Relaxed structures from a DFT study of an adlayer of dmap on Ni(111)

They can include metastable forms and reference structures, such as a clean host or a free molecule. Learned potentials proposed many of the starting structures, and made any amorphous part.

A slab (C15H36N3Ni100O3, net moment 64.4 μB), relaxed in rev-vdW-DF2 with the first 50 atoms held:
157
Lattice="12.3637 0 0 -6.1818 10.7072 0 0 0 27.5" pbc="T T F"
Ni 0 0 6
Ni 2.473 0 6
Ni 4.946 0 6
Ni 7.418 0 6
Ni 9.891 0 6
Ni -1.236 2.141 6
Ni 1.236 2.141 6
Ni 3.709 2.141 6
Ni 6.182 2.141 6
Ni 8.655 2.141 6
Ni -2.473 4.283 6
Ni 0 4.283 6
Ni 2.473 4.283 6
Ni 4.946 4.283 6
Ni 7.418 4.283 6
Ni -3.709 6.424 6
Ni -1.236 6.424 6
Ni 1.236 6.424 6
Ni 3.709 6.424 6
Ni 6.182 6.424 6
Ni -4.946 8.566 6
Ni -2.473 8.566 6
Ni 0 8.566 6
Ni 2.473 8.566 6
Ni 4.946 8.566 6
Ni 0 1.428 8.019
Ni 2.473 1.428 8.019
Ni 4.946 1.428 8.019
Ni 7.418 1.428 8.019
Ni 9.891 1.428 8.019
Ni -1.236 3.569 8.019
Ni 1.236 3.569 8.019
Ni 3.709 3.569 8.019
Ni 6.182 3.569 8.019
Ni 8.655 3.569 8.019
Ni -2.473 5.71 8.019
Ni 0 5.71 8.019
Ni 2.473 5.71 8.019
Ni 4.946 5.71 8.019
Ni 7.418 5.71 8.019
Ni -3.709 7.852 8.019
Ni -1.236 7.852 8.019
Ni 1.236 7.852 8.019
Ni 3.709 7.852 8.019
Ni 6.182 7.852 8.019
Ni -4.946 9.993 8.019
Ni -2.473 9.993 8.019
Ni 0 9.993 8.019
Ni 2.473 9.993 8.019
Ni 4.946 9.993 8.019
Ni 1.234 0.736 10.046
Ni 3.716 0.714 10.002
Ni 8.64 0.702 10.046
Ni 11.122 0.729 10.027
Ni 4.948 2.856 10.002
Ni 7.418 2.864 10.006
Ni 9.896 2.859 10.018
Ni -1.236 4.988 10.028
Ni 3.704 4.993 10.007
Ni -2.481 7.143 10.028
Ni 0.006 7.143 10.024
Ni 2.467 7.14 10.027
Ni 4.964 7.128 10.05
Ni 7.412 7.128 10.049
Ni -3.71 9.277 10.015
Ni 3.693 9.265 10.032
Ni 6.194 9.275 10.023
Ni 6.201 0.702 10.057
Ni 0.013 2.854 10.052
Ni 2.453 2.851 10.053
Ni 1.219 5.015 10.082
Ni 6.187 5.017 10.056
Ni 8.677 5.004 10.083
Ni -1.245 9.261 10.071
Ni 1.234 9.292 10.052
Ni 2.487 0.033 11.973
Ni 4.932 0.031 12.002
Ni 3.734 2.146 11.989
Ni 8.619 2.144 11.969
Ni 11.125 2.071 12.035
Ni 6.169 2.166 12
Ni 2.498 4.288 12.01
Ni 4.931 4.266 11.996
Ni 7.401 4.261 12.015
Ni -1.241 6.425 11.965
Ni 3.723 6.398 11.982
Ni -0.042 8.608 12.041
Ni 4.937 8.578 11.988
Ni 7.361 8.604 12.023
Ni 3.72 10.702 11.995
Ni 6.171 10.697 11.986
Ni 0.045 4.298 12.065
Ni 9.845 4.283 12.103
Ni 1.242 6.386 12.109
Ni 8.647 6.375 12.069
Ni -2.45 8.613 12.094
Ni 2.525 8.592 12.061
Ni 7.422 0.049 12.246
Ni 1.282 2.121 12.24
Ni 6.148 6.401 12.242
O -1.171 3.471 13.383
O -3.799 7.867 13.368
O 1.208 7.94 13.385
N 7.484 0.078 14.48
H 9.42 0.91 14.526
H 3.3 1.422 14.478
N 1.301 2.106 14.466
H 8.097 2.106 14.452
H 4.602 5.018 14.513
N 6.168 6.433 14.484
H 4.282 7.342 14.542
H 1.442 0.023 14.596
H -0.224 0.627 14.574
H 5.863 1.41 14.626
H 3.112 3.193 14.57
H 6.239 4.322 14.619
H 5.625 8.489 14.564
H -0.782 10.406 14.617
H 1.009 4.163 14.664
H 8.113 5.707 14.727
C -0.94 3.28 14.78
C -4.104 7.842 14.763
C 1.023 8.267 14.768
H 2.841 9.392 14.754
C 8.413 1.148 14.898
C 2.702 2.234 14.919
H -0.058 8.433 14.921
C 6.144 0.413 14.998
C 0.784 0.82 14.968
C 5.601 5.152 14.955
C 5.286 7.517 14.952
H -4.753 8.709 14.979
H 10.958 2.322 15.07
C 0.555 3.238 15.062
C 7.514 6.558 15.091
C 1.8 9.532 15.098
H -1.187 5.371 15.224
H 0.935 6.195 15.329
H -2.115 7.194 15.307
H -2.362 8.957 15.337
H 9.685 4.408 15.354
C -1.599 4.407 15.557
H 2.541 6.919 15.559
C 1.461 7.104 15.647
C -2.825 7.989 15.572
H 8.429 1.239 16.006
H 2.755 2.183 16.028
H 6.142 0.412 16.11
H 0.772 0.809 16.08
H 5.526 5.147 16.064
H 5.244 7.542 16.063
H 0.7 3.215 16.165
H 7.412 6.479 16.197
H 1.808 9.666 16.202
H -1.439 4.298 16.641
H 1.22 7.302 16.703
H -3.03 7.947 16.653

A slab (C15H36N3Ni100O3, net moment 64.4 μB), relaxed in rev-vdW-DF2 with the first 50 atoms held:
157
Lattice="12.3637 0 0 -6.1818 10.7072 0 0 0 27.5" pbc="T T F"
Ni 0 0 6
Ni 2.473 0 6
Ni 4.946 0 6
Ni 7.418 0 6
Ni 9.891 0 6
Ni -1.236 2.141 6
Ni 1.236 2.141 6
Ni 3.709 2.141 6
Ni 6.182 2.141 6
Ni 8.655 2.141 6
Ni -2.473 4.283 6
Ni 0 4.283 6
Ni 2.473 4.283 6
Ni 4.946 4.283 6
Ni 7.418 4.283 6
Ni -3.709 6.424 6
Ni -1.236 6.424 6
Ni 1.236 6.424 6
Ni 3.709 6.424 6
Ni 6.182 6.424 6
Ni -4.946 8.566 6
Ni -2.473 8.566 6
Ni 0 8.566 6
Ni 2.473 8.566 6
Ni 4.946 8.566 6
Ni 0 1.428 8.019
Ni 2.473 1.428 8.019
Ni 4.946 1.428 8.019
Ni 7.418 1.428 8.019
Ni 9.891 1.428 8.019
Ni -1.236 3.569 8.019
Ni 1.236 3.569 8.019
Ni 3.709 3.569 8.019
Ni 6.182 3.569 8.019
Ni 8.655 3.569 8.019
Ni -2.473 5.71 8.019
Ni 0 5.71 8.019
Ni 2.473 5.71 8.019
Ni 4.946 5.71 8.019
Ni 7.418 5.71 8.019
Ni -3.709 7.852 8.019
Ni -1.236 7.852 8.019
Ni 1.236 7.852 8.019
Ni 3.709 7.852 8.019
Ni 6.182 7.852 8.019
Ni -4.946 9.993 8.019
Ni -2.473 9.993 8.019
Ni 0 9.993 8.019
Ni 2.473 9.993 8.019
Ni 4.946 9.993 8.019
Ni 1.234 0.735 10.045
Ni 3.716 0.713 10.002
Ni 8.639 0.702 10.046
Ni 11.122 0.728 10.026
Ni 4.948 2.856 10.002
Ni 7.418 2.863 10.006
Ni 9.896 2.858 10.018
Ni -1.235 4.986 10.03
Ni 3.704 4.992 10.007
Ni -2.48 7.142 10.026
Ni 0.006 7.142 10.024
Ni 2.467 7.139 10.027
Ni 4.964 7.127 10.05
Ni 7.412 7.128 10.049
Ni -3.71 9.276 10.015
Ni 3.694 9.265 10.032
Ni 6.194 9.275 10.024
Ni 6.201 0.701 10.057
Ni 0.014 2.854 10.053
Ni 2.454 2.85 10.053
Ni 1.219 5.013 10.084
Ni 6.187 5.017 10.056
Ni 8.678 5.002 10.083
Ni -1.245 9.26 10.07
Ni 1.234 9.291 10.051
Ni 2.488 0.031 11.972
Ni 4.932 0.029 12.001
Ni 3.736 2.145 11.988
Ni 8.619 2.142 11.97
Ni 11.125 2.074 12.033
Ni 6.17 2.164 12.001
Ni 2.5 4.287 12.01
Ni 4.933 4.265 11.996
Ni 7.401 4.26 12.015
Ni -1.24 6.422 11.965
Ni 3.724 6.397 11.983
Ni -0.043 8.607 12.04
Ni 4.936 8.578 11.988
Ni 7.359 8.605 12.026
Ni 3.72 10.703 11.995
Ni 6.17 10.699 11.986
Ni 0.047 4.295 12.073
Ni 9.846 4.28 12.106
Ni 1.243 6.383 12.108
Ni 8.649 6.374 12.064
Ni -2.45 8.61 12.091
Ni 2.526 8.59 12.059
Ni 7.422 0.046 12.246
Ni 1.285 2.119 12.241
Ni 6.149 6.402 12.242
O -1.171 3.466 13.391
O -3.799 7.863 13.364
O 1.208 7.936 13.38
N 7.483 0.062 14.483
H 9.412 0.904 14.529
H 3.345 1.476 14.463
N 1.324 2.093 14.464
H 8.082 2.093 14.458
H 4.572 5.075 14.521
N 6.181 6.441 14.483
H 1.536 0.013 14.579
H -0.15 0.562 14.574
H 5.856 1.384 14.637
H 3.099 3.239 14.568
H 6.187 4.329 14.618
H 4.325 7.41 14.556
H 5.705 8.512 14.564
H -0.782 10.38 14.616
H 0.976 4.138 14.696
H 8.11 5.663 14.696
H 2.849 9.385 14.748
C -0.947 3.205 14.779
C -4.056 7.796 14.767
C 1.035 8.251 14.766
C 8.404 1.137 14.903
C 2.723 2.265 14.912
H -0.044 8.412 14.931
C 6.14 0.387 15.003
C 0.855 0.787 14.961
H 10.981 2.216 15.009
C 5.577 5.178 14.958
C 5.338 7.553 14.957
H -4.667 8.675 15.04
C 0.545 3.195 15.074
C 7.535 6.523 15.079
H -2.054 7.096 15.15
C 1.809 9.517 15.097
H 0.938 6.179 15.322
H 9.645 4.279 15.359
H -1.225 5.25 15.412
H -2.279 8.85 15.355
H 2.559 6.882 15.506
C -2.74 7.867 15.526
C -1.651 4.258 15.619
C 1.485 7.08 15.629
H 8.421 1.226 16.011
H 2.782 2.208 16.02
H 6.137 0.379 16.114
H 0.851 0.768 16.073
H 5.508 5.176 16.067
H 5.306 7.581 16.068
H 0.684 3.156 16.177
H 7.442 6.43 16.184
H 1.82 9.649 16.202
H -2.89 7.728 16.608
H -1.55 4.041 16.694
H 1.277 7.276 16.693

A slab (C15H36N3Ni100O3, net moment 64.4 μB), relaxed in rev-vdW-DF2 with the first 50 atoms held:
157
Lattice="12.3637 0 0 -6.1818 10.7072 0 0 0 27.5" pbc="T T F"
Ni 0 0 6
Ni 2.473 0 6
Ni 4.946 0 6
Ni 7.418 0 6
Ni 9.891 0 6
Ni -1.236 2.141 6
Ni 1.236 2.141 6
Ni 3.709 2.141 6
Ni 6.182 2.141 6
Ni 8.655 2.141 6
Ni -2.473 4.283 6
Ni 0 4.283 6
Ni 2.473 4.283 6
Ni 4.946 4.283 6
Ni 7.418 4.283 6
Ni -3.709 6.424 6
Ni -1.236 6.424 6
Ni 1.236 6.424 6
Ni 3.709 6.424 6
Ni 6.182 6.424 6
Ni -4.946 8.566 6
Ni -2.473 8.566 6
Ni 0 8.566 6
Ni 2.473 8.566 6
Ni 4.946 8.566 6
Ni 0 1.428 8.019
Ni 2.473 1.428 8.019
Ni 4.946 1.428 8.019
Ni 7.418 1.428 8.019
Ni 9.891 1.428 8.019
Ni -1.236 3.569 8.019
Ni 1.236 3.569 8.019
Ni 3.709 3.569 8.019
Ni 6.182 3.569 8.019
Ni 8.655 3.569 8.019
Ni -2.473 5.71 8.019
Ni 0 5.71 8.019
Ni 2.473 5.71 8.019
Ni 4.946 5.71 8.019
Ni 7.418 5.71 8.019
Ni -3.709 7.852 8.019
Ni -1.236 7.852 8.019
Ni 1.236 7.852 8.019
Ni 3.709 7.852 8.019
Ni 6.182 7.852 8.019
Ni -4.946 9.993 8.019
Ni -2.473 9.993 8.019
Ni 0 9.993 8.019
Ni 2.473 9.993 8.019
Ni 4.946 9.993 8.019
Ni 1.236 0.715 10.003
Ni 8.65 0.715 10.02
Ni 11.13 0.72 10.005
Ni 7.417 2.845 10.024
Ni 2.477 2.852 10.009
Ni -1.227 4.991 10.046
Ni 1.219 4.987 10.049
Ni 3.713 4.999 10.026
Ni 6.173 5.002 10.023
Ni 8.659 5.001 10.016
Ni -2.471 7.133 10.023
Ni -0.017 7.131 10.033
Ni 2.487 7.126 10.033
Ni -3.714 9.279 10.003
Ni -1.235 9.301 10.045
Ni 1.242 9.296 10.03
Ni 3.726 9.267 10.048
Ni 3.73 0.709 10.055
Ni 6.17 0.712 10.051
Ni -0.004 2.877 10.056
Ni 4.96 2.874 10.079
Ni 9.869 2.855 10.072
Ni 7.425 7.118 10.072
Ni 4.947 7.15 10.053
Ni 6.165 9.268 10.057
Ni 0.012 0.025 12.002
Ni 2.446 0.005 11.99
Ni 9.924 0.002 11.971
Ni -1.224 2.121 12.01
Ni 1.241 2.125 12
Ni 3.678 2.146 12.011
Ni 9.894 4.241 12.021
Ni 2.452 4.258 11.986
Ni 7.416 4.283 11.957
Ni 1.244 6.436 11.992
Ni 6.22 6.465 12.048
Ni -4.931 8.591 11.999
Ni -2.489 8.593 11.974
Ni 0.008 8.557 11.985
Ni 2.461 8.564 11.997
Ni 1.238 10.643 12.045
Ni 8.694 2.145 12.099
Ni 6.133 2.159 12.056
Ni 4.932 4.246 12.105
Ni -1.183 6.464 12.062
Ni 3.651 6.451 12.059
Ni 8.629 6.455 12.095
Ni 0.026 4.268 12.237
Ni 4.947 8.614 12.247
Ni -1.28 10.686 12.235
O 7.352 1.358 13.39
O -2.424 5.653 13.386
O 4.966 5.798 13.384
N -1.26 10.652 14.444
H 1.78 3.302 14.548
N -0.058 4.344 14.476
H 0.002 6.459 14.549
H -1.224 8.562 14.52
N 4.932 8.628 14.477
H 0.383 9.306 14.539
H 3.05 9.581 14.546
H -3.203 9.823 14.475
H 4.446 10.69 14.472
H 3.035 0.895 14.581
H 5.102 2.015 14.627
H 0.332 2.268 14.619
H -1.771 3.194 14.576
H 1.575 5.657 14.58
H 6.987 8.111 14.607
H 6.638 9.85 14.617
C -2.491 5.215 14.741
H 3.325 7.314 14.725
C 7.093 1.232 14.788
H 8.909 4.684 14.84
C 5.078 6.091 14.779
C -0.643 9.402 14.922
C 4.073 9.751 14.912
C -2.661 10.674 14.916
C 5.596 1.118 15.041
C 0.766 3.219 14.967
C -1.422 4.143 15.021
C 0.545 5.599 14.96
H 6.157 6.17 15.012
C 6.294 8.874 14.99
H 7.609 0.322 15.145
H 7.213 3.359 15.126
C 4.365 7.401 15.087
H 4.949 4.01 15.314
H 8.743 2.475 15.38
H 3.397 4.871 15.411
H -3.313 7.098 15.375
C 7.656 2.434 15.528
C 4.477 4.959 15.6
C -2.547 6.386 15.718
H -1.597 6.92 15.82
H -0.643 9.364 16.034
H 4.071 9.83 16.021
H -2.694 10.609 16.024
H 5.435 1.096 16.142
H 0.813 3.228 16.077
H -1.356 4.008 16.124
H 0.55 5.636 16.071
H 6.3 8.872 16.101
H 4.344 7.536 16.191
H 7.448 2.372 16.608
H 4.638 5.125 16.676
H -2.839 6.016 16.714

A slab (C15H36N3Ni100O3, net moment 64.4 μB), relaxed in rev-vdW-DF2 with the first 50 atoms held:
157
Lattice="12.3637 0 0 -6.1818 10.7072 0 0 0 27.5" pbc="T T F"
Ni 0 0 6
Ni 2.473 0 6
Ni 4.946 0 6
Ni 7.418 0 6
Ni 9.891 0 6
Ni -1.236 2.141 6
Ni 1.236 2.141 6
Ni 3.709 2.141 6
Ni 6.182 2.141 6
Ni 8.655 2.141 6
Ni -2.473 4.283 6
Ni 0 4.283 6
Ni 2.473 4.283 6
Ni 4.946 4.283 6
Ni 7.418 4.283 6
Ni -3.709 6.424 6
Ni -1.236 6.424 6
Ni 1.236 6.424 6
Ni 3.709 6.424 6
Ni 6.182 6.424 6
Ni -4.946 8.566 6
Ni -2.473 8.566 6
Ni 0 8.566 6
Ni 2.473 8.566 6
Ni 4.946 8.566 6
Ni 0 1.428 8.019
Ni 2.473 1.428 8.019
Ni 4.946 1.428 8.019
Ni 7.418 1.428 8.019
Ni 9.891 1.428 8.019
Ni -1.236 3.569 8.019
Ni 1.236 3.569 8.019
Ni 3.709 3.569 8.019
Ni 6.182 3.569 8.019
Ni 8.655 3.569 8.019
Ni -2.473 5.71 8.019
Ni 0 5.71 8.019
Ni 2.473 5.71 8.019
Ni 4.946 5.71 8.019
Ni 7.418 5.71 8.019
Ni -3.709 7.852 8.019
Ni -1.236 7.852 8.019
Ni 1.236 7.852 8.019
Ni 3.709 7.852 8.019
Ni 6.182 7.852 8.019
Ni -4.946 9.993 8.019
Ni -2.473 9.993 8.019
Ni 0 9.993 8.019
Ni 2.473 9.993 8.019
Ni 4.946 9.993 8.019
Ni 1.219 0.707 10.029
Ni 3.719 0.705 10.023
Ni 11.127 0.708 10.024
Ni 4.966 2.844 10.05
Ni 0.001 2.874 10.048
Ni 2.478 2.875 10.034
Ni 9.887 2.852 10.007
Ni 1.227 4.99 10.046
Ni 3.704 4.998 10.028
Ni 6.183 5.003 10.006
Ni 8.657 4.995 10.002
Ni -2.469 7.132 10.005
Ni 2.473 7.132 10.018
Ni -3.729 9.269 10.046
Ni -1.235 9.282 10.015
Ni 1.227 9.285 10.028
Ni 3.717 9.284 10.024
Ni 6.189 0.726 10.05
Ni 8.66 0.689 10.083
Ni 7.406 2.842 10.054
Ni -1.214 4.989 10.056
Ni 4.921 7.14 10.08
Ni 0.01 7.158 10.068
Ni 7.412 7.157 10.056
Ni 6.189 9.269 10.053
Ni 0.055 0.033 12.05
Ni 2.479 0.011 11.986
Ni 4.891 0.029 12.021
Ni 1.242 2.128 11.99
Ni 3.699 2.139 11.988
Ni -1.249 2.169 11.983
Ni 8.672 2.167 12.008
Ni 4.973 4.284 11.982
Ni 7.428 4.307 11.991
Ni 9.871 4.284 11.994
Ni -1.267 6.42 12.009
Ni 1.188 6.44 12.016
Ni 6.187 6.399 12.012
Ni 8.664 6.403 11.994
Ni -2.493 8.536 11.976
Ni 2.468 8.569 11.959
Ni 7.457 0.034 12.074
Ni 9.868 0.036 12.105
Ni 2.473 4.219 12.067
Ni 3.736 6.43 12.108
Ni -0.031 8.525 12.098
Ni 4.949 8.511 12.055
Ni 6.194 2.189 12.242
Ni -0.032 4.257 12.24
Ni -4.907 8.539 12.242
O 2.369 5.703 13.401
O 5.041 9.954 13.383
O -0.057 10.072 13.38
N 6.228 2.206 14.468
H 4.6 3.521 14.544
H 6.823 4.233 14.467
N 0.06 4.254 14.473
H -0.142 6.31 14.548
H -3.214 7.286 14.513
N -4.903 8.559 14.471
H 4.141 1.81 14.582
H 0.418 2.192 14.626
H -1.712 3.11 14.565
H 8.162 3.059 14.573
H 1.886 3.183 14.558
H -1.963 4.875 14.585
H 7.577 6.451 14.587
H 5.575 7.67 14.642
H -3.102 9.619 14.605
H -4.542 10.652 14.57
C 1.977 5.992 14.742
H 7.745 0.799 14.751
H 1.949 7.096 14.822
C 5.242 9.782 14.785
C -0.271 10.41 14.755
C 7.141 3.279 14.916
C -4.228 7.33 14.94
H -1.348 10.615 14.883
C 4.877 2.539 14.952
C 0.873 3.131 14.976
C -1.323 4.061 14.959
C 0.523 5.558 15.008
H 3.365 8.764 15.041
C -4.134 9.713 14.971
C 6.708 0.952 15.093
C 6.1 8.552 15.053
H 5.743 10.693 15.165
H -0.471 8.354 15.342
H 3.29 10.526 15.297
H 4.011 5.857 15.432
C 3.896 9.628 15.473
H 1.174 9.012 15.566
C 3.015 5.505 15.747
C 0.103 9.24 15.65
H 3.047 4.415 15.843
H 7.123 3.362 16.024
H -4.172 7.32 16.049
H 4.856 2.574 16.063
H 0.91 3.137 16.087
H -1.345 4.045 16.07
H 0.362 5.577 16.109
H -4.136 9.736 16.083
H 6.713 1.088 16.197
H 6.187 8.431 16.156
H 4.012 9.481 16.559
H 2.796 5.931 16.74
H -0.131 9.464 16.703

A slab (C20H48N4Ni100O4, net moment 64.7 μB), relaxed in rev-vdW-DF2 with the first 50 atoms held:
176
Lattice="12.3637 0 0 -6.1818 10.7072 0 0 0 27.5" pbc="T T F"
Ni 0 0 6
Ni 2.473 0 6
Ni 4.946 0 6
Ni 7.418 0 6
Ni 9.891 0 6
Ni -1.236 2.141 6
Ni 1.236 2.141 6
Ni 3.709 2.141 6
Ni 6.182 2.141 6
Ni 8.655 2.141 6
Ni -2.473 4.283 6
Ni 0 4.283 6
Ni 2.473 4.283 6
Ni 4.946 4.283 6
Ni 7.418 4.283 6
Ni -3.709 6.424 6
Ni -1.236 6.424 6
Ni 1.236 6.424 6
Ni 3.709 6.424 6
Ni 6.182 6.424 6
Ni -4.946 8.566 6
Ni -2.473 8.566 6
Ni 0 8.566 6
Ni 2.473 8.566 6
Ni 4.946 8.566 6
Ni 0 1.428 8.019
Ni 2.473 1.428 8.019
Ni 4.946 1.428 8.019
Ni 7.418 1.428 8.019
Ni 9.891 1.428 8.019
Ni -1.236 3.569 8.019
Ni 1.236 3.569 8.019
Ni 3.709 3.569 8.019
Ni 6.182 3.569 8.019
Ni 8.655 3.569 8.019
Ni -2.473 5.71 8.019
Ni 0 5.71 8.019
Ni 2.473 5.71 8.019
Ni 4.946 5.71 8.019
Ni 7.418 5.71 8.019
Ni -3.709 7.852 8.019
Ni -1.236 7.852 8.019
Ni 1.236 7.852 8.019
Ni 3.709 7.852 8.019
Ni 6.182 7.852 8.019
Ni -4.946 9.993 8.019
Ni -2.473 9.993 8.019
Ni 0 9.993 8.019
Ni 2.473 9.993 8.019
Ni 4.946 9.993 8.019
Ni 1.237 0.708 10.028
Ni 3.698 0.708 10.033
Ni 6.177 0.715 9.996
Ni 8.658 0.747 10.04
Ni 11.131 0.718 10.001
Ni 2.469 2.849 10.028
Ni 4.915 2.845 10.044
Ni 7.419 2.863 10.034
Ni 9.883 2.867 10.046
Ni -1.222 4.992 10.033
Ni 3.708 4.993 10.004
Ni 8.647 4.997 10.037
Ni -2.475 7.134 10.018
Ni 2.471 7.13 10.004
Ni 7.433 7.131 10.046
Ni 4.949 7.155 10.046
Ni -3.716 9.296 10.05
Ni -1.215 9.26 10.047
Ni 1.236 9.284 10.004
Ni 0.016 2.872 10.077
Ni 1.217 5.007 10.103
Ni 6.194 4.985 10.057
Ni 0.001 7.134 10.059
Ni 3.712 9.273 10.051
Ni 6.158 9.263 10.053
Ni 7.416 0.033 11.972
Ni 9.878 0.031 11.982
Ni 1.213 2.125 12.035
Ni 6.139 2.118 11.968
Ni 11.121 2.105 11.983
Ni -2.43 4.251 11.99
Ni 2.499 4.277 11.999
Ni 4.923 4.28 12.019
Ni 3.737 6.386 11.977
Ni 6.168 6.419 12.008
Ni -1.202 6.46 12.016
Ni -2.476 8.586 11.993
Ni 2.485 8.586 11.962
Ni 7.395 8.569 12.009
Ni -1.205 10.693 11.985
Ni 6.152 10.692 11.991
Ni 3.724 2.138 12.108
Ni 7.365 4.262 12.126
Ni 1.288 6.398 12.09
Ni 8.591 6.463 12.077
Ni 0.003 8.603 12.107
Ni -3.722 10.657 12.112
Ni 8.622 2.144 12.16
Ni 0.028 4.256 12.261
Ni 4.892 8.572 12.252
O -2.444 5.698 13.316
O 1.413 7.954 13.47
O 2.735 1.239 13.555
O 8.055 3.264 13.693
H 5.257 0.544 14.251
H 6.177 2.578 14.299
N -0.139 4.201 14.438
N 4.605 8.561 14.404
H -0.293 2.104 14.52
H 10.504 2.949 14.491
H 1.768 3.291 14.534
H 3.398 6.838 14.502
H 5.763 6.795 14.516
H 2.125 9.571 14.504
H -1.96 9.818 14.533
H 3.873 10.56 14.532
H -0.239 6.281 14.633
H 6.695 8.313 14.582
H 7.776 0.77 14.737
C 7.171 2.836 14.736
H 1.777 5.072 14.652
C -2.26 5.584 14.729
C 2.017 8.486 14.67
H 5.633 10.377 14.667
C 4.471 0.12 14.903
C 3.234 0.995 14.887
C -0.838 2.982 14.895
C 5.774 7.818 14.921
C 3.394 7.859 14.929
H 4.479 3.977 14.962
C 1.245 4.159 14.958
H 9.526 4.699 15.046
C -0.78 5.405 15.023
C 4.671 9.932 14.954
H 6.859 4.937 15.134
H -2.257 7.72 15.089
H -3.862 6.95 15.167
H -4.358 10.13 15.176
H 3.486 1.985 15.303
C 7.732 1.615 15.443
C -2.801 6.823 15.424
H 0.073 8.578 15.614
C 2.108 0.352 15.702
H 1.219 1.026 15.694
C 6.961 3.997 15.718
H 8.752 1.822 15.81
H 4.871 0.032 15.925
C 1.099 8.276 15.87
H -0.872 2.949 16.006
C 4.583 4.296 16.013
H 4.565 5.408 16.03
H 3.531 7.769 16.028
H 5.749 7.78 16.031
H 1.235 4.085 16.066
H -0.65 5.369 16.127
H 4.587 9.91 16.062
H 1.093 7.226 16.198
H 7.091 1.342 16.295
H 7.865 4.096 16.343
H -2.708 6.737 16.519
N 5.808 3.765 16.593
H 3.709 3.938 16.58
H 1.442 8.897 16.712
N 2.5 0.012 17.067
H -4.871 8.994 17.135
H 3.694 1.711 17.448
C -4.705 9.915 17.712
H -5.682 10.448 17.802
C 2.819 1.189 17.861
H 1.969 1.911 17.913
C 6.005 4.288 17.935
H 6.126 5.398 17.954
H 6.898 3.836 18.39
H 5.135 4.037 18.561
H -4.376 9.636 18.724
H 3.065 0.88 18.888
